Relaxed surfaces of IrCo3Ni2 (Amm2)

Miller indices refer to the conventional cell with roughly a = 4.1 Å, b = 7.6 Å, c = 4.4 Å. A slab's termination, or an adsorbate's site, needn't be the most stable one. Unless it was free, the lattice is the bulk crystal's, which may come from another functional.

A (100) slab (9 Co, 3 Ir and 6 Ni atoms, net moment 24.3 μB), relaxed in r2SCAN with the first 9 atoms held:
18
Lattice="4.3961 0 0 -2.1981 3.808 0 0 0 24.5224" pbc="T T F"
Ir 4.366 0 5.938
Co 2.184 1.271 5.932
Co -0.014 2.536 5.932
Co 1.526 0 7.95
Ni -0.732 1.301 7.945
Ni 1.466 2.507 7.945
Ir 4.383 0 9.991
Co 2.199 1.277 9.991
Co 0.001 2.531 9.991
Co 1.506 0 12.036
Ni -0.748 1.296 12.036
Ni 1.45 2.512 12.036
Ir 4.386 0 14.086
Co 2.197 1.272 14.085
Co -0.001 2.536 14.085
Co 1.517 0 16.031
Ni -0.723 1.291 16.091
Ni 1.475 2.517 16.091

A (100) slab with H2O added as an adsorbate (27 Co, 2 H, 9 Ir, 18 Ni and 1 O atoms, net moment 74.3 μB), relaxed in r2SCAN with the first 27 atoms held:
57
Lattice="-6.5942 3.808 0 -6.5942 -3.808 0 0 0 24.5224" pbc="T T F"
Co -4.411 -2.536 5.932
Co -6.609 -1.271 5.932
Co -2.212 -1.271 5.932
Ir -8.822 0 5.938
Ir -4.426 0 5.938
Ir -0.03 0 5.938
Co -6.609 1.271 5.932
Co -2.212 1.271 5.932
Co -4.411 2.536 5.932
Ni -7.326 -2.507 7.945
Ni -9.525 -1.301 7.945
Ni -5.128 -1.301 7.945
Co -11.662 0 7.95
Co -7.266 0 7.95
Co -2.87 0 7.95
Ni -9.525 1.301 7.945
Ni -5.128 1.301 7.945
Ni -7.326 2.507 7.945
Co -8.791 -2.531 9.991
Co -4.395 -2.531 9.991
Co -6.593 -1.277 9.991
Ir -8.806 0 9.991
Ir -4.409 0 9.991
Ir -0.013 0 9.991
Co -6.593 1.277 9.991
Co -8.791 2.531 9.991
Co -4.395 2.531 9.991
Ni -7.339 -2.509 12.037
Ni -9.538 -1.296 12.035
Ni -5.139 -1.294 12.043
Co -11.679 0.002 12.035
Co -7.283 -0.002 12.038
Co -2.899 0 12.043
Ni -9.539 1.294 12.039
Ni -5.134 1.289 12.045
Ni -7.339 2.513 12.035
Co -8.795 -2.534 14.079
Co -4.396 -2.527 14.101
Co -6.587 -1.27 14.096
Co -2.196 -1.267 14.077
Ir -8.803 0.002 14.08
Ir -4.413 -0.011 14.113
Ir -0.006 0.004 14.076
Co -6.592 1.277 14.082
Co -4.393 2.533 14.084
Co -11.659 -0.01 16.011
Co -7.284 0.019 16.018
Co -2.848 0.014 16.023
Ni -7.335 -2.522 16.068
Ni -9.508 -1.284 16.089
Ni -9.479 1.292 16.075
Ni -5.119 1.328 16.09
Ni -7.309 2.534 16.094
Ni -5.102 -1.262 16.202
O -5.152 -1.42 18.312
H -5.881 -2.033 18.488
H -4.346 -1.911 18.525

A (100) slab with H2O added as an adsorbate (27 Co, 2 H, 9 Ir, 18 Ni and 1 O atoms, net moment 74.3 μB), relaxed in r2SCAN with the first 27 atoms held:
57
Lattice="-6.5942 3.808 0 -6.5942 -3.808 0 0 0 24.5224" pbc="T T F"
Co -4.411 -2.536 5.932
Co -6.609 -1.271 5.932
Co -2.212 -1.271 5.932
Ir -8.822 0 5.938
Ir -4.426 0 5.938
Ir -0.03 0 5.938
Co -6.609 1.271 5.932
Co -2.212 1.271 5.932
Co -4.411 2.536 5.932
Ni -7.326 -2.507 7.945
Ni -9.525 -1.301 7.945
Ni -5.128 -1.301 7.945
Co -11.662 0 7.95
Co -7.266 0 7.95
Co -2.87 0 7.95
Ni -9.525 1.301 7.945
Ni -5.128 1.301 7.945
Ni -7.326 2.507 7.945
Co -8.791 -2.531 9.991
Co -4.395 -2.531 9.991
Co -6.593 -1.277 9.991
Ir -8.806 0 9.991
Ir -4.409 0 9.991
Ir -0.013 0 9.991
Co -6.593 1.277 9.991
Co -8.791 2.531 9.991
Co -4.395 2.531 9.991
Ni -7.335 -2.519 12.043
Ni -9.538 -1.295 12.038
Ni -5.139 -1.298 12.039
Co -11.682 0 12.041
Co -7.287 0 12.039
Co -2.891 -0.001 12.035
Ni -9.539 1.294 12.038
Ni -5.138 1.297 12.039
Ni -7.336 2.521 12.043
Co -4.399 -2.541 14.104
Co -10.994 -1.266 14.1
Co -6.595 -1.273 14.08
Ir -13.184 0 14.106
Ir -8.805 0 14.082
Ir -4.406 -0.001 14.082
Co -6.595 1.272 14.077
Co -2.197 1.268 14.075
Co -8.791 2.539 14.078
Co -7.285 0.003 16.029
Co -2.881 0.003 16.029
Ni -7.343 -2.505 16.08
Ni -9.507 -1.31 16.07
Ni -5.13 -1.271 16.084
Co -11.687 0.002 16.106
Ni -9.506 1.302 16.078
Ni -5.131 1.275 16.078
Ni -7.34 2.505 16.078
O -11.649 -0.015 18.302
H -11.138 -0.81 18.514
H -12.568 -0.241 18.503

A (100) slab with H2O added as an adsorbate (27 Co, 2 H, 9 Ir, 18 Ni and 1 O atoms, net moment 74.3 μB), relaxed in r2SCAN with the first 27 atoms held:
57
Lattice="-6.5942 3.808 0 -6.5942 -3.808 0 0 0 24.5224" pbc="T T F"
Ni -7.319 -2.517 5.936
Ni -9.517 -1.291 5.936
Ni -5.121 -1.291 5.936
Ni -9.517 1.291 5.936
Ni -5.121 1.291 5.936
Ni -7.319 2.517 5.936
Co -11.673 0 5.996
Co -7.277 0 5.996
Co -2.881 0 5.996
Co -8.795 -2.536 7.942
Co -4.399 -2.536 7.942
Co -6.597 -1.272 7.942
Ir -8.804 0 7.942
Ir -4.408 0 7.942
Ir -0.012 0 7.942
Co -6.597 1.272 7.942
Co -8.795 2.536 7.942
Co -4.399 2.536 7.942
Ni -7.344 -2.512 9.991
Ni -9.542 -1.296 9.991
Ni -5.146 -1.296 9.991
Co -11.682 0 9.991
Co -7.286 0 9.991
Co -2.89 0 9.991
Ni -9.542 1.296 9.991
Ni -5.146 1.296 9.991
Ni -7.344 2.512 9.991
Co -8.794 -2.536 12.03
Co -4.398 -2.533 12.033
Co -6.596 -1.275 12.04
Ir -8.803 -0.002 12.038
Ir -4.415 0.004 12.041
Ir -0.018 -0.005 12.04
Co -6.594 1.277 12.041
Co -8.791 2.532 12.042
Co -4.396 2.53 12.041
Ni -7.335 -2.508 14.07
Ni -9.53 -1.315 14.069
Ni -5.131 -1.307 14.078
Co -11.658 -0.005 14.064
Co -7.259 0.006 14.083
Co -2.866 -0.001 14.069
Ni -9.533 1.306 14.069
Ni -5.15 1.298 14.102
Ni -7.322 2.486 14.106
Ir -6.609 -3.786 16.077
Co -8.802 -2.53 16.096
Co -4.402 -2.532 16.095
Co -10.99 -1.261 16.093
Co -6.606 -1.272 16.071
Co -2.212 -1.259 16.086
Ir -8.825 0.004 16.055
Ir -4.405 -0.011 16.083
Co -6.578 1.292 16.292
O -6.777 1.249 18.474
H -7.651 0.849 18.59
H -6.902 2.191 18.656

A (100) slab with NH3 added as an adsorbate (27 Co, 3 H, 9 Ir, 1 N and 18 Ni atoms, net moment 74.3 μB), relaxed in r2SCAN with the first 27 atoms held:
58
Lattice="-6.5942 3.808 0 -6.5942 -3.808 0 0 0 24.5224" pbc="T T F"
Co -4.411 -2.536 5.932
Co -6.609 -1.271 5.932
Co -2.212 -1.271 5.932
Ir -8.822 0 5.938
Ir -4.426 0 5.938
Ir -0.03 0 5.938
Co -6.609 1.271 5.932
Co -2.212 1.271 5.932
Co -4.411 2.536 5.932
Ni -7.326 -2.507 7.945
Ni -9.525 -1.301 7.945
Ni -5.128 -1.301 7.945
Co -11.662 0 7.95
Co -7.266 0 7.95
Co -2.87 0 7.95
Ni -9.525 1.301 7.945
Ni -5.128 1.301 7.945
Ni -7.326 2.507 7.945
Co -8.791 -2.531 9.991
Co -4.395 -2.531 9.991
Co -6.593 -1.277 9.991
Ir -8.806 0 9.991
Ir -4.409 0 9.991
Ir -0.013 0 9.991
Co -6.593 1.277 9.991
Co -8.791 2.531 9.991
Co -4.395 2.531 9.991
Ni -7.34 -2.509 12.037
Ni -9.538 -1.296 12.036
Ni -5.139 -1.295 12.043
Co -11.679 0.003 12.037
Co -7.284 -0.002 12.039
Co -2.898 0 12.043
Ni -9.54 1.294 12.039
Ni -5.133 1.289 12.046
Ni -7.339 2.515 12.035
Ir -6.6 -3.802 14.076
Co -8.794 -2.531 14.082
Co -4.397 -2.523 14.105
Co -6.584 -1.268 14.098
Co -2.195 -1.265 14.078
Ir -8.804 0.005 14.082
Ir -4.415 -0.015 14.114
Co -6.59 1.279 14.078
Co -4.392 2.533 14.082
Co -11.657 -0.011 16.011
Co -7.279 0.028 16.013
Co -2.846 0.021 16.021
Ni -7.335 -2.519 16.07
Ni -9.507 -1.282 16.092
Ni -9.473 1.294 16.079
Ni -5.118 1.338 16.083
Ni -7.307 2.534 16.096
Ni -5.095 -1.254 16.239
N -5.15 -1.36 18.262
H -4.392 -1.935 18.616
H -6.026 -1.747 18.599
H -5.046 -0.425 18.642

A (100) slab with NH3 added as an adsorbate (27 Co, 3 H, 9 Ir, 1 N and 18 Ni atoms, net moment 74.3 μB), relaxed in r2SCAN with the first 27 atoms held:
58
Lattice="-6.5942 3.808 0 -6.5942 -3.808 0 0 0 24.5224" pbc="T T F"
Co -4.411 -2.536 5.932
Co -6.609 -1.271 5.932
Co -2.212 -1.271 5.932
Ir -8.822 0 5.938
Ir -4.426 0 5.938
Ir -0.03 0 5.938
Co -6.609 1.271 5.932
Co -2.212 1.271 5.932
Co -4.411 2.536 5.932
Ni -7.326 -2.507 7.945
Ni -9.525 -1.301 7.945
Ni -5.128 -1.301 7.945
Co -11.662 0 7.95
Co -7.266 0 7.95
Co -2.87 0 7.95
Ni -9.525 1.301 7.945
Ni -5.128 1.301 7.945
Ni -7.326 2.507 7.945
Co -8.791 -2.531 9.991
Co -4.395 -2.531 9.991
Co -6.593 -1.277 9.991
Ir -8.806 0 9.991
Ir -4.409 0 9.991
Ir -0.013 0 9.991
Co -6.593 1.277 9.991
Co -8.791 2.531 9.991
Co -4.395 2.531 9.991
Ni -7.334 -2.521 12.044
Ni -9.539 -1.296 12.037
Ni -5.139 -1.298 12.039
Co -11.682 0 12.042
Co -7.287 0 12.039
Co -2.889 0 12.034
Ni -9.539 1.296 12.037
Ni -5.139 1.298 12.038
Ni -7.335 2.522 12.044
Co -10.996 -1.264 14.104
Co -6.597 -1.273 14.076
Co -2.197 -1.268 14.075
Ir -13.181 0 14.113
Ir -8.808 0 14.078
Ir -4.407 0 14.079
Co -10.996 1.265 14.104
Co -6.597 1.274 14.077
Co -2.197 1.268 14.074
Co -7.29 0.001 16.028
Co -2.885 0.001 16.029
Ni -7.349 -2.499 16.078
Ni -9.509 -1.309 16.068
Ni -5.136 -1.267 16.074
Co -11.695 0.002 16.139
Ni -9.509 1.311 16.068
Ni -5.136 1.27 16.075
Ni -7.349 2.501 16.078
N -11.62 0.015 18.244
H -11.108 -0.786 18.601
H -12.569 -0.023 18.604
H -11.177 0.859 18.593
